Relaxed point defects in CdGaCuS3 (P-4)

Each is one defect in a periodic cell, named by the atoms that it adds and removes. Nearby atoms may have rearranged, and its site needn't be the most stable one. Unless it was free, the lattice is the bulk crystal's, which may come from another functional.

Cd in place of one Cu atom (Cd33Cu31Ga32S96, charge +1), relaxed in r2SCAN:
192
Lattice="10.9294 10.9294 0 -10.9294 10.9294 0 0 0 16.6068" pbc="T T T"
Cd -2.74 8.218 0.02
Cd 2.735 8.211 0.009
Cd -5.444 10.922 0.02
Cd 0 10.934 0.007
Cd 5.447 10.927 0.012
Cd -2.726 13.661 0.009
Cd 2.726 13.663 0.008
Cd -5.447 16.396 0.012
Cd 0.001 16.389 0.007
Cd 5.444 16.401 0.02
Cd -2.734 19.113 0.008
Cd 2.74 19.106 0.022
Cd -0.053 5.541 0.072
Cd -8.119 13.614 0.08
Cd 8.119 13.711 0.08
Cd 0.051 21.784 0.072
S -4.117 6.835 1.629
S 6.815 6.837 1.643
S -6.817 9.564 1.632
S -1.343 9.564 1.637
S 4.109 9.563 1.646
S -4.11 12.302 1.638
S 1.348 12.3 1.631
S -1.353 15.029 1.633
S 4.112 15.019 1.637
S 1.346 17.757 1.637
S 1.348 1.371 1.651
S -1.353 4.099 1.653
S 1.365 6.854 1.655
S 6.792 12.281 1.659
S -6.79 15.041 1.659
S -1.363 20.468 1.655
Ga 0 2.737 2.918
Cu -2.747 5.473 2.895
Cu 2.742 5.472 2.897
Ga -5.465 8.201 2.893
Ga -0.001 8.208 2.909
Ga 5.464 8.201 2.898
Cu -8.195 10.923 2.895
Cu -2.725 10.932 2.884
Cu 2.722 10.933 2.888
Cu 8.197 10.924 2.896
Ga -5.45 13.659 2.91
Ga -0.001 13.665 2.886
Ga 5.45 13.66 2.91
Cu -2.734 16.392 2.888
Cu 2.735 16.392 2.884
Ga 0.001 19.111 2.908
S 1.376 4.099 4.163
S -6.835 6.839 4.152
S -1.373 6.839 4.16
S 4.099 6.841 4.166
S -4.091 9.559 4.151
S 1.37 9.564 4.167
S 6.833 9.557 4.165
S -6.835 12.301 4.161
S -1.366 12.304 4.152
S 4.085 12.296 4.166
S 9.557 12.3 4.163
S -4.089 15.026 4.167
S 1.369 15.024 4.15
S 6.831 15.02 4.163
S -1.374 17.758 4.165
S 1.369 20.483 4.161
Cu -0.002 5.467 5.387
Cu 5.469 5.468 5.392
Ga -8.195 8.194 5.443
Ga -2.734 8.201 5.443
Ga 2.734 8.201 5.446
Ga 8.195 8.194 5.445
Cu -10.928 10.929 5.389
Cu -5.459 10.929 5.382
Cu 0.001 10.94 5.387
Cu 5.461 10.928 5.39
Ga -8.193 13.662 5.447
Ga -2.722 13.662 5.44
Ga 2.722 13.663 5.44
Ga 8.194 13.663 5.448
Cu 0 16.386 5.385
Cu 5.46 16.397 5.383
S -1.384 4.126 6.68
S 4.078 4.13 6.68
S -4.082 6.805 6.673
S 1.383 6.805 6.675
S -6.845 9.591 6.671
S -1.387 9.597 6.67
S 4.08 9.59 6.684
S 9.546 9.59 6.676
S -9.543 12.269 6.68
S -4.069 12.264 6.667
S 1.383 12.272 6.682
S 6.852 12.265 6.68
S -1.381 15.053 6.681
S 4.069 15.061 6.667
S -4.079 17.735 6.685
S 1.387 17.727 6.669
Cd 0.006 8.213 8.245
Cd 5.434 13.65 8.235
Cd -5.434 13.674 8.235
Cd -0.006 19.11 8.245
Cd 0 2.732 8.251
Cd -2.735 5.47 8.344
Cd 2.734 5.478 8.346
Cd -5.465 8.198 8.254
Cd 5.465 8.198 8.261
Cd -8.192 10.925 8.343
Cd 8.195 10.917 8.346
Cd 0 13.663 8.268
Cd -2.724 10.936 8.352
Cd 2.729 10.93 8.352
Cd -2.727 16.394 8.352
Cd 2.724 16.388 8.352
S -1.345 1.391 9.941
S 1.344 4.075 9.941
S -6.81 6.854 9.927
S -1.345 6.868 9.918
S 4.123 6.85 9.939
S -4.121 9.542 9.928
S 1.332 9.547 9.938
S 6.806 9.545 9.94
S -6.772 12.314 9.911
S -1.34 12.318 9.943
S 4.12 12.316 9.937
S -4.119 15.008 9.937
S 1.34 15.007 9.945
S 6.771 15.011 9.911
S -1.332 17.777 9.939
S 1.346 20.455 9.917
Ga 8.126 13.636 11.119
Ga -8.126 13.69 11.119
Cu 0.025 5.51 11.17
Ga -2.73 8.209 11.171
Ga 2.736 8.212 11.161
Cu -5.446 10.929 11.199
Cu 0 10.934 11.212
Cu 5.455 10.926 11.202
Ga -2.728 13.665 11.179
Ga 2.729 13.66 11.178
Cu -5.453 16.4 11.2
Cu 0.002 16.391 11.215
Cu 5.445 16.395 11.197
Ga -2.735 19.114 11.16
Ga 2.73 19.116 11.172
Cu -0.022 21.813 11.169
S -1.489 4.203 12.349
S -9.441 12.193 12.349
S -4.118 6.848 12.444
S -6.811 9.546 12.445
S 1.376 6.847 12.461
S -1.374 9.563 12.459
S 4.089 9.562 12.455
S 9.552 9.552 12.459
S -4.089 12.297 12.46
S 1.371 12.299 12.462
S 6.814 12.301 12.466
S -6.816 15.028 12.465
S -1.368 15.023 12.464
S 4.087 15.031 12.458
S -4.085 17.761 12.455
S 1.371 17.766 12.461
Ga 2.793 5.53 13.7
Cu -5.467 8.193 13.728
Cu 0.001 8.216 13.719
Cu 5.466 8.195 13.693
Ga -2.731 10.932 13.734
Ga 2.731 10.933 13.729
Ga 8.134 10.867 13.7
Cu -5.443 13.664 13.723
Cu 0 13.657 13.723
Cu 5.443 13.67 13.722
Ga -2.725 16.393 13.729
Ga 2.725 16.392 13.734
Cu -0.001 19.121 13.72
Cd 0 2.734 13.762
Ga -2.795 5.524 13.755
Ga -8.132 10.874 13.755
S -4.108 4.12 14.982
S -1.375 6.828 14.976
S 4.127 6.841 14.99
S -9.551 9.571 14.979
S -4.098 9.577 14.982
S 1.371 9.583 14.987
S 6.802 9.554 14.989
S -6.818 12.279 14.981
S -1.37 12.278 14.986
S 4.093 12.281 14.988
S -4.088 15.047 14.989
S 1.367 15.042 14.984
S -1.365 17.745 14.986
S 4.094 17.744 14.984
S 1.501 4.242 15.126
S 9.429 12.153 15.125

One Cu vacancy (Cd32Cu31Ga32S96, charge -1), relaxed in r2SCAN:
191
Lattice="10.9294 10.9294 0 -10.9294 10.9294 0 0 0 16.6068" pbc="T T T"
Cd -5.456 5.461 0
Cd 5.456 5.464 0
Cd 2.735 8.184 0.001
Cd 8.196 8.211 -0.001
Cd -5.472 10.931 0
Cd 5.476 10.928 0
Cd -2.735 13.66 0
Cd 2.736 13.663 -0.002
S 1.349 1.369 1.605
S -1.353 4.099 1.606
S -4.117 6.836 1.636
S 1.342 6.824 1.621
S 6.813 6.837 1.626
S -6.816 9.562 1.638
S -1.349 9.557 1.63
S 4.113 9.563 1.628
S -4.111 12.295 1.633
S 1.347 12.3 1.628
S 6.822 12.306 1.621
S -6.819 15.014 1.62
S -1.351 15.028 1.63
S 4.115 15.025 1.633
S 1.354 17.763 1.631
S -1.338 20.496 1.62
Ga 0 2.736 2.852
Cu -2.727 5.456 2.874
Cu 2.734 5.46 2.874
Ga -5.464 8.2 2.886
Ga 0.003 8.186 2.877
Ga 5.465 8.201 2.882
Cu -8.212 10.939 2.874
Cu -2.726 10.927 2.884
Cu 2.727 10.929 2.881
Cu 8.207 10.934 2.874
Ga -5.472 13.66 2.877
Ga 0 13.665 2.885
Ga 5.473 13.658 2.878
Cu -2.737 16.397 2.881
Cu 2.738 16.397 2.884
Ga -0.001 19.132 2.877
S -1.363 1.38 4.145
S 1.368 4.088 4.143
S 4.094 6.838 4.148
S 6.84 9.561 4.146
S 4.095 12.302 4.149
S -4.097 15.019 4.15
S -4.093 4.091 4.152
S -6.832 6.839 4.159
S -1.37 6.833 4.151
S -4.092 9.558 4.157
S 1.369 9.551 4.151
S -6.839 12.301 4.151
S -1.367 12.304 4.155
S 1.372 15.023 4.153
S -1.371 17.771 4.15
S 1.368 20.488 4.153
Cu 0.001 0.009 5.383
Ga -2.724 2.733 5.437
Ga 2.726 2.733 5.436
Cu -5.458 5.465 5.384
Cu 0 5.458 5.381
Cu 5.462 5.464 5.379
Ga -8.197 8.203 5.438
Ga -2.731 8.192 5.438
Ga 2.731 8.192 5.438
Ga 8.199 8.204 5.438
Cu -5.469 10.93 5.382
Cu 0.001 10.925 5.381
Cu 5.469 10.932 5.378
Ga -2.736 13.663 5.436
Ga 2.737 13.661 5.436
Cu 0 16.398 5.379
S -1.379 4.12 6.68
S 4.075 4.127 6.67
S -4.071 6.8 6.68
S 1.389 6.797 6.675
S -6.855 9.594 6.678
S -1.383 9.586 6.672
S 4.08 9.591 6.667
S 9.542 9.598 6.675
S -9.547 12.275 6.681
S -4.08 12.27 6.672
S 1.387 12.268 6.67
S 6.856 12.267 6.67
S -1.385 15.056 6.669
S 4.081 15.053 6.672
S -4.078 17.734 6.668
S 1.384 17.737 6.671
Cd 0 2.732 8.29
Cd -5.464 8.198 8.256
Cd -0.005 8.184 8.262
Cd 5.465 8.198 8.257
Cd -2.733 10.926 8.346
Cd 2.734 10.925 8.349
Cd -5.474 13.661 8.259
Cd 0.001 13.662 8.254
Cd 5.475 13.662 8.26
Cd -2.73 16.399 8.349
Cd 2.734 16.397 8.346
Cd 0.005 19.137 8.26
Cd 2.723 5.445 8.367
Cd -2.726 5.456 8.366
Cd -8.198 10.939 8.364
Cd 8.209 10.951 8.369
S -1.332 6.842 9.943
S -6.807 6.853 9.926
S 4.124 6.854 9.929
S -4.119 9.54 9.927
S 1.345 9.535 9.929
S 6.807 9.541 9.929
S -6.801 12.321 9.932
S -1.34 12.316 9.929
S 4.121 12.316 9.929
S -4.12 15.007 9.928
S 1.341 15.008 9.929
S 6.804 15.001 9.93
S -1.343 17.789 9.93
S 1.337 20.479 9.94
S -1.341 1.391 9.959
S 1.347 4.07 9.956
Ga -2.711 2.765 11.223
Cu -0.022 5.43 11.246
Cu -5.462 5.464 11.194
Cu 5.462 5.462 11.199
Ga -8.195 8.204 11.173
Ga -2.731 8.19 11.173
Ga 2.727 8.185 11.187
Ga 8.205 8.211 11.187
Cu -5.464 10.929 11.196
Cu 0.003 10.925 11.195
Cu 5.47 10.932 11.2
Cu -10.893 10.957 11.245
Ga -8.216 13.629 11.224
Ga -2.732 13.663 11.175
Ga 2.733 13.662 11.174
Cu -0.001 16.399 11.197
S -4.104 6.846 12.447
S -6.822 9.547 12.448
S 4.096 9.563 12.446
S -4.091 17.76 12.445
S -1.38 4.087 12.502
S 4.097 4.104 12.454
S 1.376 6.826 12.459
S -1.369 9.561 12.451
S 9.554 9.573 12.457
S -9.544 12.305 12.503
S -4.093 12.301 12.452
S 1.373 12.294 12.453
S 6.832 12.295 12.455
S -1.368 15.027 12.454
S 4.091 15.027 12.45
S 1.368 17.767 12.452
Ga -2.728 5.455 13.691
Cu -5.465 8.192 13.72
Cu -0.001 8.188 13.714
Cu 5.466 8.193 13.701
Ga -8.195 10.94 13.693
Ga -2.737 10.923 13.719
Ga 2.738 10.925 13.726
Cu -5.468 13.667 13.716
Cu 0 13.656 13.714
Cu 5.47 13.668 13.715
Ga -2.731 16.401 13.726
Ga 2.732 16.4 13.719
Cu 0.002 19.147 13.713
Ga 2.73 5.454 13.761
Ga 8.198 10.943 13.76
S 1.367 4.107 14.931
S 9.564 12.287 14.931
S -4.1 4.124 14.981
S -1.376 6.812 14.977
S 4.114 6.83 14.98
S -9.548 9.585 14.979
S -4.095 9.576 14.983
S 1.371 9.576 14.979
S 6.816 9.563 14.978
S -6.823 12.273 14.98
S -1.37 12.275 14.978
S 4.097 12.281 14.979
S -4.091 15.047 14.981
S 1.368 15.045 14.977
S 4.092 17.743 14.985
S -1.364 17.752 14.978
Cd -0.035 0.034 16.556
Cd -2.7 2.7 16.556
Cd 2.702 2.763 16.555
Cd 0.036 5.429 16.557
Cd -8.203 8.212 16.603
Cd -2.725 8.182 16.602
Cd 0.001 10.923 16.605
Cd 0 16.4 16.605
